Relaxed point defects in KAgMgTe2 (I-4m2)

Each is one defect in a periodic cell, named by the atoms that it adds and removes. Nearby atoms may have rearranged, and its site needn't be the most stable one. Unless it was free, the lattice is the bulk crystal's, which may come from another functional.

One Te vacancy (Ag12K12Mg12Te23), relaxed in r2SCAN+rVV10:
59
Lattice="8.9242 -8.9242 0 -2.231 -11.1552 -7.5969 -4.4621 31.2347 0" pbc="T T T"
K -2.229 -6.69 -7.579
K 2.183 -6.654 -7.572
K -2.183 6.654 -7.572
K 2.229 6.69 -7.579
K 2.188 -11.156 -7.526
K -2.314 -2.272 -7.503
K 2.304 -2.265 -7.502
K -2.304 2.265 -7.502
K 2.314 2.272 -7.503
K -2.188 11.156 -7.526
K 2.231 11.155 -7.457
K -2.231 15.617 -7.523
Te 0 0 -5.683
Te 0.013 13.392 -5.556
Te -4.475 17.843 -5.556
Te 4.505 -13.42 -5.467
Te -0.007 -8.917 -5.539
Te 4.435 -8.942 -5.514
Te -0.039 -4.51 -5.498
Te 4.462 -4.462 -5.505
Te 4.49 0.018 -5.514
Te 0.039 4.51 -5.498
Te 0.007 8.917 -5.539
Te -4.505 13.42 -5.467
Ag 6.729 -8.99 -3.842
Mg 4.459 -6.705 -3.753
Mg -0.011 -2.23 -3.838
Mg 4.465 -2.219 -3.753
Ag 2.195 0.065 -3.842
Mg 0.011 2.23 -3.838
Mg -0.001 6.774 -3.753
Mg 4.452 6.782 -3.76
Mg -0.069 11.162 -3.807
Ag -2.221 13.386 -3.785
Mg 0.011 15.529 -3.76
Ag -2.241 17.849 -3.785
Mg -4.393 20.073 -3.807
Mg -4.462 24.461 -3.753
Ag 2.211 -4.453 -3.75
Mg 4.475 2.255 -3.746
Ag -2.211 4.453 -3.75
Ag -2.211 8.928 -3.742
Mg -0.013 20.055 -3.746
Ag -2.251 22.307 -3.742
Ag 2.221 4.676 -3.624
Ag 2.228 9.713 -3.617
Ag 2.234 12.597 -3.617
Ag 2.241 17.635 -3.624
Te 6.73 -6.766 -2.053
Te 2.195 -2.158 -2.053
Te 2.228 7.087 -2.053
Te 2.234 15.223 -2.053
Te 6.68 -2.243 -1.977
Te 2.213 2.293 -2.037
Te -2.208 11.166 -1.965
Te -2.231 15.617 -1.999
Te 2.249 20.017 -2.037
Te -2.254 20.069 -1.965
Te -2.218 24.553 -1.977
